Relaxed structures from a DFT study of a free-standing (001) film of 6 cation layers cut from polar orthorhombic (Pca21) Hf0.5Zr0.5O2; polar axis c, Hf and Zr in alternate planes, with 2 NH3 taken up on each face per 26 Å² cell, faces named by its polarization as cut

They can include metastable forms, forms that only their symmetry keeps from distorting, and reference structures, such as a clean host or a free molecule. Many lattices were held, and may come from another functional. Learned potentials proposed many of the starting structures, and made any amorphous part.

A film (12 H, 6 Hf, 4 N, 24 O and 6 Zr atoms), relaxed in r2SCAN+rVV10:
52
Lattice="5.0381 0 0 -0.0016 5.2489 0 0 0 32" pbc="T T F"
H 3.409 3.49 6.997
H 1.613 0.887 7.08
H 3.633 4.957 7.714
H 1.449 2.343 7.826
N 3.135 4.073 7.776
H 2.115 4.196 7.849
N 1.922 1.442 7.866
H 2.947 1.539 7.921
O 4.5 1.595 8.84
O 0.568 4.226 8.84
Zr 4.087 3.352 9.825
Hf 0.971 0.725 9.867
O 2.454 2.028 10.688
O 2.583 4.676 10.681
O 0.027 2.112 11.286
O 5.009 4.754 11.287
Hf 3.559 0.796 12.119
Zr 1.491 3.419 12.124
O 2.978 2.529 13.163
O 2.096 5.159 13.186
O 4.609 0.716 13.894
O 0.466 3.345 13.92
Zr 3.989 2.467 14.955
Hf 1.054 5.091 14.96
O 2.485 1.12 15.849
O 2.551 3.766 15.851
O 0.029 1.225 16.364
O 5.006 3.871 16.372
Zr 1.464 2.522 17.261
Hf 3.578 5.147 17.262
O 2.955 1.625 18.311
O 2.124 4.24 18.339
O 0.432 2.478 19.046
O 4.642 5.109 19.017
Zr 3.976 1.588 20.097
Hf 1.05 4.195 20.094
O 2.488 0.224 20.932
O 2.536 2.877 21.056
O 0.01 0.332 21.497
O 5.016 2.982 21.525
Zr 1.478 1.564 22.408
Hf 3.579 4.275 22.4
O 2.754 0.55 23.466
N 2.265 3.158 23.724
H 1.542 3.799 24.058
O 4.811 4.205 24.086
H 4.229 1.185 24.176
N 0.128 1.577 24.317
H 2.676 2.712 24.534
H 0.045 2.565 24.576
H 4.266 4.569 24.788
H 0.631 1.03 25.003

A film (12 H, 6 Hf, 4 N, 24 O and 6 Zr atoms), relaxed in r2SCAN+rVV10:
52
Lattice="5.0381 0 0 -0.0016 5.2489 0 0 0 32.1" pbc="T T F"
H 3.41 3.455 7.013
H 1.621 0.853 7.097
H 3.636 4.924 7.725
H 1.454 2.311 7.839
N 3.137 4.04 7.79
N 1.928 1.41 7.883
H 2.953 1.507 7.939
H 2.118 4.164 7.864
O 4.504 1.568 8.855
O 0.571 4.198 8.856
Zr 4.091 3.326 9.841
Hf 0.974 0.698 9.882
O 2.458 2 10.703
O 2.587 4.649 10.696
O 0.031 2.086 11.3
O 5.013 4.728 11.302
Hf 3.562 0.77 12.134
Zr 1.494 3.392 12.138
O 2.981 2.505 13.177
O 2.101 5.134 13.201
O 4.612 0.696 13.91
O 0.468 3.324 13.933
Zr 3.991 2.449 14.969
Hf 1.057 5.073 14.972
O 2.486 1.103 15.858
O 2.552 3.747 15.873
O 0.029 1.212 16.381
O 5.01 3.856 16.38
Zr 1.462 2.509 17.283
Hf 3.579 5.129 17.269
O 2.929 1.581 18.33
O 2.139 4.227 18.367
O 4.663 5.098 19.016
O 0.41 2.499 19.052
Zr 3.992 1.556 20.095
Hf 1.072 4.196 20.123
O 2.552 2.854 20.947
O 2.508 0.219 21.107
O 0.016 0.324 21.493
O 5.037 2.94 21.535
Zr 1.482 1.629 22.4
Hf 3.617 4.192 22.473
O 2.395 3.021 23.502
N 2.603 0.38 23.836
H 0.79 3.85 23.879
O 4.949 4.241 24.011
H 3.071 1.066 24.407
N 0.213 1.625 24.416
H 4.479 2.279 24.509
H 2.175 4.976 24.481
H 5.009 0.635 24.573
H 0.911 1.922 25.087

A film (12 H, 6 Hf, 4 N, 24 O and 6 Zr atoms), relaxed in r2SCAN+rVV10:
52
Lattice="5.0381 0 0 -0.0016 5.2489 0 0 0 32" pbc="T T F"
H 3.41 3.455 7.007
H 1.607 0.851 7.092
H 3.633 4.919 7.732
H 1.446 2.305 7.844
N 3.135 4.033 7.789
N 1.918 1.403 7.88
H 2.944 1.499 7.931
H 2.116 4.155 7.86
O 4.498 1.549 8.853
O 0.567 4.18 8.853
Zr 4.086 3.306 9.837
Hf 0.97 0.679 9.88
O 2.454 1.981 10.702
O 2.582 4.63 10.694
O 0.027 2.067 11.298
O 5.009 4.709 11.3
Hf 3.559 0.751 12.133
Zr 1.491 3.373 12.137
O 2.978 2.487 13.175
O 2.096 5.116 13.198
O 4.608 0.677 13.909
O 0.466 3.306 13.933
Zr 3.989 2.434 14.968
Hf 1.054 5.056 14.971
O 2.484 1.086 15.859
O 2.55 3.73 15.867
O 0.028 1.194 16.378
O 5.006 3.839 16.381
Zr 1.463 2.49 17.278
Hf 3.576 5.115 17.267
O 2.942 1.579 18.33
O 2.119 4.223 18.35
O 0.417 2.465 19.048
O 4.646 5.075 19.024
Zr 3.994 1.526 20.104
Hf 1.065 4.169 20.112
O 2.557 2.873 20.936
O 2.498 0.217 21.074
O 0.002 0.243 21.535
O 0.018 2.889 21.521
Zr 1.493 1.61 22.415
Hf 3.595 4.145 22.422
O 2.721 2.681 23.494
N 2.316 0.072 23.759
O 4.85 4.219 24.092
H 1.608 4.663 24.095
H 4.229 2.003 24.181
N 0.124 1.601 24.309
H 2.715 0.533 24.566
H 0.041 0.609 24.557
H 4.303 3.888 24.809
H 0.636 2.141 24.993
